Relaxed surfaces of Zn7Ga2Cu9 (P-31m)

Miller indices refer to the conventional cell with roughly a = 7.2 Å, c = 5.1 Å. A slab's termination, or an adsorbate's site, needn't be the most stable one. Unless it was free, the lattice is the bulk crystal's, which may come from another functional.

A (10-10) slab (18 Cu, 4 Ga and 14 Zn atoms), relaxed in r2SCAN:
36
Lattice="5.0751 0 0 0 7.1702 0 0 0 24.4982" pbc="T T F"
Ga 0 0 6.81
Zn 3.477 2.402 7.024
Zn 1.598 4.769 7.024
Cu 2.538 0 7.092
Cu 0.956 2.28 7.171
Cu 4.119 4.891 7.171
Cu 4.361 1.135 9.106
Zn 0 3.585 9.102
Cu 2.538 3.585 9.074
Cu 0.714 6.035 9.106
Zn 1.816 1.158 9.207
Zn 3.259 6.013 9.207
Zn 3.416 2.367 11.105
Zn 1.659 4.803 11.105
Ga 0 0 11.243
Cu 0.885 2.388 11.212
Cu 4.19 4.783 11.212
Cu 2.538 0 11.382
Cu 2.538 3.585 13.116
Cu 4.19 1.198 13.286
Ga 0 3.585 13.255
Cu 0.885 5.973 13.286
Zn 1.659 1.218 13.393
Zn 3.416 5.952 13.393
Zn 3.259 2.427 15.291
Zn 1.816 4.743 15.291
Zn 0 0 15.396
Cu 2.538 0 15.425
Cu 0.714 2.45 15.392
Cu 4.361 4.72 15.392
Cu 4.119 1.306 17.327
Cu 0.956 5.865 17.327
Cu 2.538 3.585 17.406
Zn 1.598 1.183 17.475
Zn 3.477 5.987 17.475
Ga 0 3.585 17.688

A (11-22) slab (45 Cu, 10 Ga and 35 Zn atoms), relaxed in r2SCAN:
90
Lattice="8.7846 0 0 0 12.4192 0 0 0 22.4932" pbc="T T F"
Ga 3.011 4.081 6.882
Ga 3.011 8.338 6.882
Zn 0.01 0 6.95
Zn 6.021 0 6.985
Zn 5.815 4.115 7.036
Zn 0.011 4.244 7.042
Zn 0.011 8.175 7.042
Zn 5.815 8.304 7.036
Zn 2.812 0 7.093
Cu 1.447 2.127 7.146
Cu 7.383 2.12 7.134
Cu 1.687 6.21 7.129
Cu 4.36 6.21 7.111
Cu 1.447 10.293 7.146
Cu 7.383 10.299 7.134
Cu 4.396 2.005 7.159
Cu 7.188 6.21 7.232
Cu 4.396 10.414 7.159
Cu 4.518 0 9.007
Zn 5.897 2.07 9.142
Cu 1.594 4.127 9.127
Zn 0.113 6.21 9.064
Cu 1.594 8.292 9.127
Zn 5.897 10.349 9.142
Zn 2.933 1.984 9.177
Ga 8.779 2.138 9.172
Cu 4.334 4.076 9.239
Cu 7.29 4.212 9.153
Zn 5.716 6.21 9.208
Cu 7.29 8.207 9.153
Cu 4.334 8.344 9.239
Ga 8.779 10.281 9.172
Zn 2.933 10.435 9.177
Cu 1.294 0 9.274
Cu 7.395 0 9.257
Zn 2.99 6.21 9.253
Zn 3.034 0 11.074
Cu 7.409 6.21 11.085
Zn 5.864 0 11.247
Cu 1.472 1.997 11.247
Cu 4.426 2.104 11.225
Zn 0.069 4.128 11.175
Ga 5.864 4.185 11.247
Cu 1.472 6.21 11.247
Ga 5.864 8.235 11.247
Zn 0.069 8.292 11.175
Cu 4.426 10.315 11.225
Cu 1.472 10.422 11.247
Cu 7.302 2.104 11.268
Zn 2.874 4.128 11.318
Zn 2.874 8.292 11.318
Cu 7.302 10.315 11.268
Zn 8.694 0 11.419
Cu 4.319 6.21 11.409
Cu 1.649 0 13.219
Cu 4.333 0 13.236
Zn 8.738 6.21 13.241
Zn 0.011 1.984 13.316
Ga 2.949 2.138 13.322
Cu 7.394 4.076 13.254
Cu 4.438 4.212 13.34
Zn 6.012 6.21 13.285
Cu 4.438 8.207 13.34
Cu 7.394 8.344 13.254
Ga 2.949 10.281 13.322
Zn 0.011 10.435 13.316
Zn 5.832 2.07 13.351
Cu 1.35 4.127 13.366
Zn 2.83 6.21 13.429
Cu 1.35 8.292 13.366
Zn 5.832 10.349 13.351
Cu 7.21 0 13.486
Cu 7.332 2.005 15.334
Cu 1.496 2.127 15.347
Cu 4.541 6.21 15.261
Cu 1.496 10.293 15.347
Cu 7.332 10.414 15.334
Zn 0.132 0 15.4
Cu 4.345 2.12 15.359
Cu 1.257 6.21 15.364
Cu 7.368 6.21 15.382
Cu 4.345 10.299 15.359
Zn 2.933 0 15.543
Zn 5.707 0 15.508
Zn 5.914 4.115 15.458
Zn 2.933 4.244 15.451
Zn 2.933 8.175 15.451
Zn 5.914 8.304 15.458
Ga 8.717 4.081 15.611
Ga 8.717 8.338 15.611

A (11-20) slab (27 Cu, 6 Ga and 21 Zn atoms), relaxed in r2SCAN:
54
Lattice="5.0751 0 0 0 12.4192 0 0 0 23.7388" pbc="T T F"
Zn 1.974 0 7.311
Zn 1.959 4.177 7.312
Zn 1.959 8.242 7.312
Cu 4.458 0 7.419
Cu 4.457 4.15 7.425
Cu 4.457 8.27 7.425
Ga 0.562 2.074 7.924
Ga 0.562 10.346 7.924
Zn 0.575 6.21 8.047
Cu 3.14 2.071 8.08
Cu 3.156 6.21 8.111
Cu 3.14 10.348 8.08
Cu 0.751 0 9.59
Zn 3.315 0 9.583
Cu 0.746 4.133 9.589
Zn 3.298 4.139 9.571
Cu 0.746 8.286 9.589
Zn 3.298 8.28 9.571
Zn 1.846 2.055 10.557
Cu 4.398 2.071 10.571
Zn 1.858 6.21 10.568
Cu 4.4 6.21 10.584
Cu 4.398 10.348 10.571
Zn 1.846 10.364 10.557
Zn 0 0 11.869
Cu 2.538 0 11.869
Ga 0 4.132 11.869
Cu 2.538 4.121 11.869
Ga 0 8.287 11.869
Cu 2.538 8.298 11.869
Cu 0.677 2.071 13.168
Zn 3.229 2.055 13.181
Cu 0.675 6.21 13.155
Zn 3.217 6.21 13.171
Cu 0.677 10.348 13.168
Zn 3.229 10.364 13.181
Cu 4.324 0 14.149
Zn 1.76 0 14.156
Zn 1.777 4.139 14.167
Cu 4.329 4.133 14.15
Zn 1.777 8.28 14.167
Cu 4.329 8.286 14.15
Cu 1.919 6.21 15.628
Cu 1.935 2.071 15.659
Zn 4.5 6.21 15.692
Cu 1.935 10.348 15.659
Ga 4.513 2.074 15.814
Ga 4.513 10.346 15.814
Cu 0.617 0 16.32
Cu 0.618 4.15 16.314
Cu 0.618 8.27 16.314
Zn 3.101 0 16.428
Zn 3.116 4.177 16.427
Zn 3.116 8.242 16.427

A (21-30) slab (45 Cu, 10 Ga and 35 Zn atoms), relaxed in r2SCAN with the first 30 atoms held:
90
Lattice="5.0751 0 0 0 18.9707 0 0 0 25.1179" pbc="T T F"
Ga 0 5.42 11.001
Cu 2.538 5.42 11.001
Cu 0.826 11.74 11.004
Zn 3.355 11.758 10.988
Zn 1.72 18.085 11.007
Cu 4.249 18.062 10.999
Zn 0 1.355 11.783
Cu 2.538 1.355 11.783
Cu 0.826 7.678 11.778
Zn 3.355 7.682 11.802
Zn 1.72 13.999 11.764
Cu 4.249 14.003 11.788
Cu 0.826 3.618 12.567
Zn 3.355 3.595 12.559
Zn 1.72 9.922 12.578
Cu 4.249 9.941 12.562
Ga 0 16.261 12.565
Cu 2.538 16.261 12.565
Cu 4.249 5.867 13.346
Ga 0 12.195 13.348
Cu 2.538 12.195 13.348
Zn 3.355 18.534 13.335
Zn 1.72 5.89 13.354
Cu 0.826 18.515 13.351
Zn 1.72 1.803 14.111
Cu 4.249 1.808 14.135
Zn 0 8.13 14.13
Cu 2.538 8.13 14.13
Cu 0.826 14.453 14.125
Zn 3.355 14.457 14.149
Zn 1.757 0.637 7.287
Zn 0.039 6.957 7.277
Zn 3.425 13.271 7.259
Cu 4.247 0.669 7.398
Cu 2.56 6.978 7.386
Cu 0.841 13.285 7.385
Ga 0.224 2.848 7.678
Zn 3.576 9.184 7.676
Zn 1.884 15.466 7.757
Cu 2.773 2.806 7.886
Cu 1.044 9.106 7.915
Cu 4.419 15.43 7.93
Zn 2.04 11.303 8.339
Ga 0.345 17.628 8.305
Cu 1.242 4.96 8.433
Zn 3.739 5.009 8.404
Cu 4.598 11.302 8.48
Cu 2.927 17.625 8.466
Cu 0.654 0.903 9.544
Zn 3.218 0.91 9.548
Zn 1.568 7.211 9.53
Cu 4.076 7.27 9.538
Cu 2.36 13.551 9.493
Zn 4.926 13.553 9.544
Zn 1.684 3.154 10.177
Cu 4.221 3.169 10.163
Cu 2.527 9.499 10.15
Ga 5.062 9.512 10.173
Cu 0.791 15.843 10.181
Zn 3.321 15.812 10.183
Ga 0.054 4.035 14.958
Cu 2.599 4.044 14.963
Cu 0.84 10.395 14.977
Zn 3.382 10.357 14.962
Zn 1.76 16.698 14.956
Cu 4.282 16.714 14.953
Ga 0.17 0.019 15.611
Cu 2.736 0.018 15.629
Cu 0.982 6.285 15.607
Zn 3.507 6.368 15.597
Cu 4.422 12.626 15.601
Zn 1.868 12.654 15.602
Zn 1.426 8.542 16.648
Cu 0.473 2.255 16.693
Cu 3.934 8.595 16.702
Cu 2.162 14.907 16.661
Zn 4.743 14.894 16.725
Zn 3.032 2.268 16.854
Cu 4.076 4.484 17.196
Cu 2.353 10.76 17.246
Cu 0.666 17.093 17.205
Zn 1.545 4.402 17.383
Zn 3.208 17.024 17.406
Ga 4.9 10.719 17.481
Cu 0.845 12.908 17.741
Cu 4.242 0.257 17.769
Cu 2.569 6.611 17.798
Zn 3.347 12.975 17.842
Zn 1.688 0.265 17.916
Ga 0.01 6.635 17.964
